Relaxed point defects in Ac4As4O13 (P1)

Each is one defect in a periodic cell, named by the atoms that it adds and removes. Nearby atoms may have rearranged, and its site needn't be the most stable one. Unless it was free, the lattice is the bulk crystal's, which may come from another functional.

One O vacancy (Ac16As16O51), relaxed in r2SCAN:
83
Lattice="5.6159 -7.2315 6.6996 5.4971 7.3105 6.8838 -13.5644 -14.4275 -0.2383" pbc="T T T"
Ac -11.876 -13.315 0.562
Ac -5.039 -6.142 0.686
O -7.589 -11.502 2.019
O -0.766 -4.296 2.113
Ac -5.772 -9.785 2.428
Ac 1.046 -2.497 2.534
O -5.722 -7.307 2.955
O 1.009 -0.054 3.028
O -4.781 -4.832 3.151
O 1.958 2.394 3.242
O -10.084 -16.767 3.304
O -3.293 -9.579 3.434
O -9.207 -14.3 3.495
O -2.441 -7.098 3.626
As -5.489 -13.324 3.918
As 1.326 -6.112 4.029
Ac -9.141 -11.839 4.107
As -5.523 -6.065 4.073
As 0.909 1.275 4.154
Ac -2.247 -4.617 4.251
O -7.4 -9.85 4.566
O -6.877 -12.831 4.699
O -0.593 -2.642 4.689
O -0.067 -5.646 4.828
O -4.496 -13.678 5.245
O 2.298 -6.464 5.371
O -4.523 -6.358 5.404
O 1.986 0.847 5.494
As -6.199 -16.733 5.727
As 0.639 -9.575 5.869
As -6.272 -9.468 5.861
Ac -2.903 -8.28 5.88
Ac 3.789 -1.018 5.949
As 0.514 -2.267 6
O -2.931 -10.739 6.266
O -2.999 -3.471 6.406
O 3.831 -3.497 6.394
O -1.865 -13.153 6.499
O 3.755 3.772 6.528
O -7.314 -15.651 6.64
O -0.479 -8.489 6.788
O -7.328 -8.378 6.835
O 4.779 -5.962 6.764
O -2.036 -5.927 6.775
O 4.683 1.304 6.848
O -6.267 -18.061 6.868
O 0.563 -10.903 7.007
O -6.323 -10.794 7.001
O -0.55 -1.166 6.959
O 0.419 -3.598 7.135
Ac -6.345 -13.279 7.235
As -2.98 -12.066 7.414
Ac 0.482 -6.086 7.36
As -3.115 -4.765 7.59
As 3.714 -4.796 7.571
As 3.657 2.48 7.71
O -4.572 -15.19 7.783
O 2.239 -7.958 7.948
O -4.606 -7.926 7.91
O 2.169 -0.715 8.053
O -1.945 -11.522 8.727
O 4.762 -4.247 8.881
As -3.5 -15.58 9.13
Ac -0.158 -9.726 9.169
As 3.321 -8.381 9.273
As -3.543 -8.322 9.262
Ac 6.627 -2.522 9.269
As 3.244 -1.121 9.395
O -0.233 -7.236 9.675
O 6.553 -0.025 9.794
O 0.795 -4.792 9.906
O 7.577 2.431 10.016
O -4.532 -16.715 10.069
O -3.67 -14.242 10.236
O 2.258 -9.491 10.219
O 3.222 -7.039 10.404
Ac -3.46 -11.779 10.895
Ac 3.304 -4.571 10.983
O -1.736 -9.891 11.268
O 5.092 -2.779 11.435
O -1.327 -12.893 11.538
Ac 2.676 -8.263 12.628
Ac 9.496 -1.02 12.737
